Relaxed structures: Ia-3 Lu2O3(100) on I-4 ZnGa2S4(100)

1 cell of Lu2O3(100) on 2 of ZnGa2S4(100), with [010] along [001]; the film is strained by +3.1% and +0.9% in the plane and −2.2% along its normal. The learned potential PET-MAD placed the film on the substrate, for up to three pairs of terminations. DFT then relaxed up to 6 Å on each side of the interface, with the rest of the substrate held and the rest of the film rigid, and the same atoms of each slab alone.

The strained slab of Ia-3 Lu2O3(100) alone (64 Lu and 96 O atoms), relaxed in r2SCAN+rVV10:
160
Lattice="0 10.3367 0 -10.5575 0 0 0 0 35.84" pbc="T T F"
O -6.324 6.281 6.863
O -3.906 8.788 6.862
Lu -5.114 7.534 7.955
Lu -7.254 5.002 8.052
Lu -2.974 10.065 8.052
Lu -10.393 2.365 8.422
O -1.088 0.619 8.784
O -9.139 4.11 8.784
O -4.002 1.191 9.086
O -6.226 3.539 9.086
O -3.781 6.106 9.066
O -6.448 8.961 9.066
O -9.126 1.352 9.618
O -1.102 3.378 9.618
O -6.625 6.175 9.654
O -3.604 8.891 9.652
Lu -5.036 4.894 10.289
Lu -5.193 10.172 10.289
Lu -2.582 2.025 10.395
Lu -7.646 2.706 10.394
Lu -10.332 4.802 10.479
Lu -2.739 7.205 10.471
Lu -7.489 7.862 10.471
Lu -10.453 10.264 10.479
O -8.966 6.293 11.331
O -1.263 8.773 11.331
O -6.611 1.135 11.378
O -3.618 3.595 11.378
O -1.237 5.973 11.646
O -8.991 9.093 11.646
O -0.911 1.233 11.722
O -9.317 3.497 11.722
O -4.117 6.371 11.791
O -6.111 8.695 11.791
O -3.746 0.829 11.877
O -6.483 3.901 11.876
Lu -10.393 7.533 12.491
Lu -5.114 2.365 12.585
Lu -2.835 4.93 12.901
Lu -8.075 4.96 12.902
Lu -7.393 10.136 12.901
Lu -2.153 10.106 12.902
Lu -10.393 2.365 13.267
Lu -5.114 7.533 13.297
O -9.014 0.803 13.976
O -1.214 3.925 13.976
O -6.493 5.972 13.976
O -3.735 9.094 13.977
O -6.162 1.243 14.112
O -4.067 3.486 14.112
O -9.345 6.411 14.112
O -0.883 8.655 14.112
O -1.305 1.118 14.471
O -8.923 3.611 14.471
O -3.644 6.286 14.471
O -6.584 8.78 14.471
Lu -7.753 2.028 15.416
Lu -2.475 2.701 15.415
Lu -10.393 4.949 15.415
Lu -5.114 4.949 15.416
Lu -7.753 7.196 15.415
Lu -2.475 7.87 15.416
Lu -10.393 10.117 15.416
Lu -5.114 10.117 15.416
O -3.644 1.117 16.359
O -6.584 3.612 16.36
O -1.305 6.286 16.36
O -8.923 8.78 16.36
O -9.345 1.243 16.719
O -0.883 3.486 16.719
O -6.162 6.412 16.719
O -4.067 8.654 16.719
O -6.494 0.804 16.855
O -3.735 3.926 16.854
O -9.013 5.972 16.854
O -1.215 9.094 16.855
Lu -5.114 2.365 17.579
Lu -10.393 7.533 17.579
Lu -7.404 4.949 17.92
Lu -2.126 4.949 17.92
Lu -8.103 10.117 17.92
Lu -2.824 10.117 17.92
Lu -10.393 2.365 18.26
Lu -5.114 7.533 18.26
O -1.215 0.804 18.985
O -9.014 3.926 18.985
O -3.735 5.971 18.985
O -6.493 9.094 18.985
O -4.066 1.243 19.121
O -6.162 3.486 19.12
O -0.883 6.411 19.12
O -9.345 8.655 19.121
O -8.923 1.118 19.48
O -1.305 3.611 19.48
O -6.584 6.286 19.48
O -3.644 8.78 19.48
Lu -2.474 2.028 20.424
Lu -7.753 2.701 20.424
Lu -10.393 4.949 20.424
Lu -5.114 4.949 20.424
Lu -2.475 7.196 20.424
Lu -7.753 7.87 20.424
Lu -10.393 10.117 20.424
Lu -5.114 10.117 20.424
O -6.584 1.118 21.368
O -3.644 3.611 21.369
O -8.923 6.286 21.368
O -1.305 8.78 21.368
O -0.883 1.243 21.728
O -9.345 3.486 21.728
O -4.066 6.412 21.727
O -6.162 8.654 21.728
O -3.735 0.803 21.863
O -6.494 3.926 21.863
O -1.215 5.972 21.863
O -9.013 9.094 21.863
Lu -5.115 2.365 22.605
Lu -10.394 7.535 22.57
Lu -8.104 4.937 22.956
Lu -2.79 4.959 22.966
Lu -7.439 10.11 22.965
Lu -2.125 10.132 22.957
Lu -10.394 2.365 23.267
Lu -5.113 7.536 23.357
O -9.033 0.827 23.997
O -1.191 3.907 23.998
O -9.389 6.38 24.085
O -0.837 8.691 24.087
O -6.189 1.235 24.17
O -4.039 3.497 24.171
O -6.507 5.966 24.221
O -3.718 9.103 24.222
O -1.347 1.136 24.489
O -8.88 3.598 24.489
O -3.676 6.304 24.535
O -6.551 8.767 24.535
Lu -5.057 4.829 25.426
Lu -8.002 7.208 25.421
Lu -2.227 7.862 25.421
Lu -5.171 10.244 25.425
Lu -7.864 2.038 25.507
Lu -2.364 2.697 25.509
Lu -10.295 4.883 25.616
Lu -10.493 10.187 25.616
O -1.345 6.167 26.229
O -8.887 8.901 26.233
O -3.819 1.317 26.302
O -6.411 3.42 26.301
O -9.3 1.224 26.828
O -0.926 3.506 26.83
O -9.044 6.106 26.852
O -1.191 8.968 26.853
O -6.371 0.615 27.141
O -3.856 4.128 27.142
Lu -5.116 2.37 27.473
Lu -1.971 4.998 27.845
Lu -8.255 10.073 27.843
Lu -10.396 7.542 27.984
O -1.069 6.276 29.068
O -9.171 8.807 29.072

The interface (28 Ga, 64 Lu, 96 O, 56 S and 14 Zn atoms), relaxed in r2SCAN+rVV10:
258
Lattice="0 10.3367 0 -10.5575 0 0 0 0 56" pbc="T T F"
S -9.185 1.212 7.149
S -3.906 1.212 7.149
S -6.634 3.956 7.262
S -1.355 3.956 7.262
Ga -7.953 2.518 8.389
Ga -2.674 2.518 8.389
Zn -10.253 0.399 8.872
Zn -4.974 0.399 8.872
Ga -5.607 4.748 8.985
Ga -0.328 4.748 8.985
S -6.607 6.545 9.902
S -1.328 6.545 9.902
S -9.174 8.983 9.945
S -3.896 8.983 9.945
S -6.657 1.396 10.009
S -1.378 1.396 10.009
S -9.187 3.785 9.994
S -3.908 3.785 9.994
Zn -7.941 5.214 11.328
Zn -2.662 5.214 11.328
Ga -10.542 7.769 11.302
Ga -5.263 7.769 11.302
Ga -7.892 10.332 11.293
Ga -2.613 10.332 11.293
S -9.246 1.339 12.566
S -3.967 1.339 12.566
S -6.547 3.832 12.605
S -1.269 3.832 12.605
S -6.651 8.981 12.638
S -1.372 8.981 12.638
S -9.227 6.544 12.701
S -3.949 6.544 12.701
Zn -5.279 0 13.944
Zn 0 0 13.944
Ga -7.918 2.584 13.944
Ga -2.639 2.584 13.944
Ga -5.279 5.168 13.944
Ga 0 5.168 13.944
S -6.616 6.524 15.204
S -1.337 6.524 15.204
S -9.178 8.981 15.246
S -3.899 8.981 15.246
S -6.581 1.356 15.324
S -1.302 1.356 15.324
S -9.298 3.813 15.281
S -4.019 3.813 15.281
Ga -7.918 0 16.583
Ga -2.639 0 16.583
Zn -7.918 5.168 16.583
Zn -2.639 5.168 16.583
Ga -5.279 7.753 16.583
Ga 0 7.753 16.583
S -9.255 1.356 17.843
S -3.976 1.356 17.843
S -6.538 3.813 17.886
S -1.26 3.813 17.886
S -6.659 8.981 17.92
S -1.38 8.981 17.92
S -9.221 6.524 17.963
S -3.942 6.524 17.963
Zn -5.279 0 19.223
Zn 0 0 19.223
Ga -7.918 2.584 19.223
Ga -2.639 2.584 19.223
Ga -5.279 5.168 19.223
Ga 0 5.168 19.223
S -6.65 6.509 20.488
S -1.309 6.558 20.482
S -3.889 8.981 20.485
S -6.599 1.312 20.594
S -1.289 1.351 20.591
S -9.312 3.823 20.555
S -3.98 3.846 20.564
S -9.219 8.944 20.562
Ga -5.277 7.747 21.787
Ga -2.64 10.331 21.829
Zn -2.509 5.166 21.866
Zn -8.095 5.285 21.944
Ga -7.929 10.274 21.854
Ga -0.003 7.722 21.969
S -6.635 3.735 22.899
S -3.846 1.426 23.102
S -9.147 1.328 23.169
S -1.19 3.812 23.183
S -3.93 6.564 23.203
S -6.626 8.93 23.205
S -1.424 9 23.233
S -9.367 6.513 23.453
Ga -5.057 4.801 23.945
Zn -5.4 0.25 24.173
Zn -0.336 0.41 24.272
Ga -7.792 2.568 24.565
Ga -2.496 2.649 24.646
Ga -0.02 4.883 24.883
S -3.973 4.084 25.677
S -6.463 1.271 25.834
S -8.693 4.073 25.863
S -1.416 1.27 25.99
O -1.014 4.782 26.361
Lu -0.059 3.043 27.812
Lu -5.301 3.061 27.895
Lu -2.196 5.622 28.068
Lu -7.61 0.379 28.205
O -8.909 2.149 28.62
O -3.614 3.868 28.673
O -0.879 7.078 28.742
O -6.317 9.239 28.747
O -6.411 4.414 28.831
O -1.093 1.719 28.896
O -3.22 9.833 28.933
O -6.168 1.641 29.143
O -0.899 4.384 29.217
O -3.582 6.658 29.225
O -8.942 9.662 29.335
Lu -2.328 8.295 29.921
Lu -4.833 10.329 30.015
Lu -10.281 0.744 30.187
Lu -2.334 2.915 30.195
Lu -7.614 3.085 30.182
Lu -4.908 5.34 30.158
Lu -10.417 6.001 30.243
Lu -7.503 8.339 30.227
O -3.84 1.669 31.104
O -9.097 4.387 31.058
O -6.129 6.855 31.103
O -0.849 9.524 31.125
O -8.64 1.602 31.441
O -8.991 7.17 31.418
O -3.375 4.449 31.454
O -1.287 6.719 31.512
O -6.554 9.645 31.499
O -0.965 1.961 31.647
O -6.25 4.069 31.602
O -3.714 9.163 31.571
Lu -2.369 0.383 32.309
Lu -7.614 5.624 32.303
Lu -0.068 8.206 32.649
Lu -9.907 3.018 32.664
Lu -4.63 3.007 32.652
Lu -5.298 8.196 32.667
Lu -7.61 0.445 33.001
Lu -2.353 5.598 33.005
O -6.241 1.991 33.72
O -0.962 4.037 33.72
O -3.72 7.16 33.721
O -8.999 9.205 33.721
O -3.389 1.552 33.856
O -8.668 4.477 33.856
O -6.572 6.72 33.856
O -1.293 9.645 33.856
O -9.09 1.677 34.215
O -3.811 4.351 34.215
O -0.871 6.845 34.215
O -6.151 9.52 34.215
Lu -10.26 0.093 35.16
Lu -4.981 0.767 35.159
Lu -7.62 3.014 35.159
Lu -2.341 3.014 35.16
Lu -10.26 5.262 35.159
Lu -4.981 5.935 35.16
Lu -7.62 8.183 35.16
Lu -2.341 8.182 35.16
O -0.871 1.677 36.104
O -6.151 4.351 36.104
O -9.09 6.845 36.104
O -3.811 9.52 36.103
O -6.572 1.551 36.463
O -1.294 4.477 36.463
O -3.389 6.72 36.463
O -8.668 9.645 36.463
O -3.721 1.991 36.599
O -8.999 4.037 36.599
O -6.24 7.159 36.599
O -0.962 9.206 36.599
Lu -2.342 0.43 37.324
Lu -7.62 5.598 37.324
Lu -5.33 3.014 37.664
Lu -0.051 3.015 37.664
Lu -9.91 8.183 37.664
Lu -4.631 8.182 37.664
Lu -7.62 0.43 38.004
Lu -2.342 5.598 38.004
O -8.999 1.991 38.729
O -3.721 4.037 38.729
O -0.962 7.159 38.729
O -6.241 9.206 38.729
O -1.293 1.552 38.865
O -6.572 4.477 38.865
O -8.668 6.72 38.865
O -3.389 9.645 38.865
O -6.15 1.677 39.224
O -0.872 4.352 39.224
O -3.811 6.845 39.224
O -9.09 9.52 39.224
Lu -4.981 0.093 40.168
Lu -10.259 0.767 40.168
Lu -7.62 3.014 40.168
Lu -2.341 3.014 40.168
Lu -4.981 5.261 40.168
Lu -10.26 5.935 40.168
Lu -7.62 8.182 40.168
Lu -2.341 8.182 40.168
O -3.811 1.677 41.113
O -9.09 4.351 41.112
O -6.15 6.845 41.112
O -0.872 9.52 41.112
O -8.668 1.551 41.472
O -3.389 4.477 41.472
O -1.293 6.72 41.472
O -6.572 9.645 41.472
O -0.962 1.991 41.607
O -6.24 4.037 41.608
O -9 7.159 41.607
O -3.721 9.205 41.607
Lu -2.349 0.411 42.368
Lu -7.608 5.606 42.353
Lu -9.906 2.999 42.69
Lu -4.672 2.992 42.691
Lu -5.318 8.187 42.709
Lu -0.046 8.185 42.708
Lu -7.575 0.491 43.045
Lu -2.366 5.584 43.044
O -8.976 9.241 43.72
O -6.256 2.058 43.794
O -8.684 4.478 43.833
O -3.705 7.153 43.776
O -3.413 1.533 43.879
O -0.996 4.011 43.919
O -6.582 6.747 43.903
O -1.309 9.603 43.965
O -9.144 1.681 44.218
O -3.844 4.332 44.247
O -6.069 9.547 44.243
O -0.895 6.812 44.31
Lu -10.13 5.189 45.113
Lu -10.2 0.144 45.217
Lu -2.47 2.864 45.16
Lu -5.086 5.815 45.233
Lu -7.595 8.324 45.212
Lu -2.34 8.094 45.254
Lu -5.158 0.877 45.425
Lu -7.667 2.926 45.481
O -9.063 6.833 45.999
O -1.034 1.526 46.071
O -6.376 4.496 46.178
O -6.833 1.308 46.423
O -8.839 9.525 46.535
O -3.895 9.542 46.473
O -9.157 4.117 46.625
O -3.525 6.705 46.576
O -3.657 1.987 46.672
O -6.293 7.287 46.69
O -1.157 8.999 46.939
Lu -2.34 0.5 47.242
Lu -7.855 5.632 47.343
Lu -4.657 7.986 47.582
Lu -9.824 8.082 47.558
O -8.701 6.887 48.77

The strained slab of Ia-3 Lu2O3(100) alone (64 Lu and 96 O atoms), relaxed in r2SCAN+rVV10:
160
Lattice="0 10.3367 0 -10.5575 0 0 0 0 35.84" pbc="T T F"
O -1.278 4.296 6.907
Lu -0.159 3.102 8.104
Lu -5.302 3.151 8.121
Lu -2.139 5.545 8.32
Lu -7.663 0.367 8.428
O -8.8 2.223 8.687
O -3.679 3.876 8.97
O -0.842 7.053 9.018
O -6.354 9.243 8.979
O -1.128 1.684 9.148
O -6.423 4.448 9.066
O -6.121 1.649 9.239
O -3.217 9.815 9.2
O -3.594 6.647 9.482
O -0.925 4.355 9.638
O -8.935 9.714 9.611
Lu -2.341 8.251 10.163
Lu -4.837 10.32 10.236
Lu -7.635 3.09 10.393
Lu -4.897 5.349 10.416
Lu -10.352 0.721 10.461
Lu -2.369 2.889 10.46
Lu -10.431 5.995 10.529
Lu -7.514 8.337 10.483
O -9.078 4.378 11.307
O -3.886 1.647 11.37
O -6.148 6.856 11.36
O -0.87 9.509 11.389
O -8.663 1.606 11.657
O -3.397 4.432 11.725
O -8.995 7.174 11.692
O -6.571 9.649 11.746
O -6.269 4.048 11.833
O -1.31 6.727 11.786
O -3.74 9.149 11.821
O -0.995 1.939 11.917
Lu -2.409 0.361 12.567
Lu -7.62 5.612 12.552
Lu -9.924 3.016 12.909
Lu -4.655 3 12.905
Lu -5.316 8.193 12.919
Lu -0.088 8.198 12.913
Lu -7.63 0.442 13.246
Lu -2.375 5.591 13.259
O -6.263 1.985 13.977
O -0.984 4.031 13.977
O -3.742 7.154 13.977
O -9.021 9.199 13.977
O -3.41 1.546 14.113
O -8.69 4.471 14.113
O -6.594 6.714 14.113
O -1.315 9.639 14.113
O -9.112 1.671 14.472
O -3.833 4.346 14.472
O -0.893 6.839 14.472
O -6.172 9.514 14.472
Lu -10.281 0.087 15.416
Lu -5.003 0.761 15.416
Lu -7.642 3.008 15.416
Lu -2.363 3.008 15.416
Lu -10.282 5.256 15.416
Lu -5.003 5.929 15.416
Lu -7.642 8.177 15.416
Lu -2.363 8.176 15.416
O -0.893 1.671 16.36
O -6.172 4.345 16.36
O -9.112 6.839 16.36
O -3.833 9.514 16.36
O -6.594 1.545 16.72
O -1.315 4.471 16.72
O -3.411 6.714 16.72
O -8.69 9.639 16.719
O -3.743 1.985 16.855
O -9.021 4.031 16.855
O -6.262 7.153 16.855
O -0.984 9.2 16.855
Lu -2.363 0.424 17.58
Lu -7.642 5.592 17.58
Lu -5.352 3.008 17.92
Lu -0.073 3.009 17.921
Lu -9.932 8.177 17.921
Lu -4.653 8.177 17.92
Lu -7.642 0.424 18.261
Lu -2.364 5.592 18.261
O -9.021 1.985 18.986
O -3.742 4.031 18.986
O -0.984 7.153 18.986
O -6.263 9.2 18.985
O -1.315 1.546 19.121
O -6.594 4.471 19.121
O -8.689 6.714 19.122
O -3.411 9.639 19.122
O -6.172 1.671 19.48
O -0.893 4.346 19.481
O -3.833 6.839 19.48
O -9.112 9.514 19.481
Lu -5.003 0.087 20.425
Lu -10.281 0.761 20.425
Lu -7.641 3.008 20.425
Lu -2.363 3.008 20.425
Lu -5.003 5.256 20.425
Lu -10.281 5.929 20.425
Lu -7.642 8.177 20.425
Lu -2.363 8.177 20.425
O -3.833 1.671 21.369
O -9.112 4.345 21.369
O -6.172 6.839 21.369
O -0.894 9.514 21.369
O -8.689 1.545 21.728
O -3.411 4.471 21.728
O -1.315 6.714 21.728
O -6.594 9.639 21.728
O -0.984 1.985 21.864
O -6.262 4.031 21.864
O -9.021 7.153 21.864
O -3.743 9.199 21.864
Lu -2.37 0.405 22.624
Lu -7.629 5.6 22.609
Lu -9.927 2.994 22.946
Lu -4.694 2.986 22.948
Lu -5.34 8.181 22.965
Lu -0.068 8.18 22.964
Lu -7.596 0.486 23.302
Lu -2.387 5.578 23.301
O -3.727 7.147 24.032
O -8.998 9.235 23.977
O -3.434 1.527 24.136
O -6.278 2.052 24.051
O -8.706 4.472 24.09
O -1.018 4.005 24.175
O -6.604 6.741 24.159
O -1.331 9.597 24.221
O -9.166 1.675 24.475
O -3.866 4.326 24.503
O -6.091 9.542 24.5
O -0.917 6.806 24.567
Lu -2.492 2.858 25.416
Lu -10.152 5.183 25.37
Lu -10.222 0.138 25.474
Lu -5.108 5.809 25.49
Lu -2.361 8.088 25.511
Lu -7.617 8.318 25.468
Lu -5.18 0.871 25.681
Lu -7.688 2.92 25.738
O -1.055 1.52 26.327
O -9.084 6.828 26.255
O -6.398 4.49 26.435
O -6.855 1.302 26.68
O -3.916 9.536 26.73
O -3.546 6.699 26.832
O -8.86 9.519 26.791
O -3.679 1.981 26.929
O -9.179 4.111 26.882
O -6.315 7.281 26.946
O -1.179 8.993 27.195
Lu -2.361 0.494 27.498
Lu -7.877 5.626 27.6
Lu -4.679 7.981 27.838
Lu -9.846 8.076 27.814
O -8.723 6.881 29.027
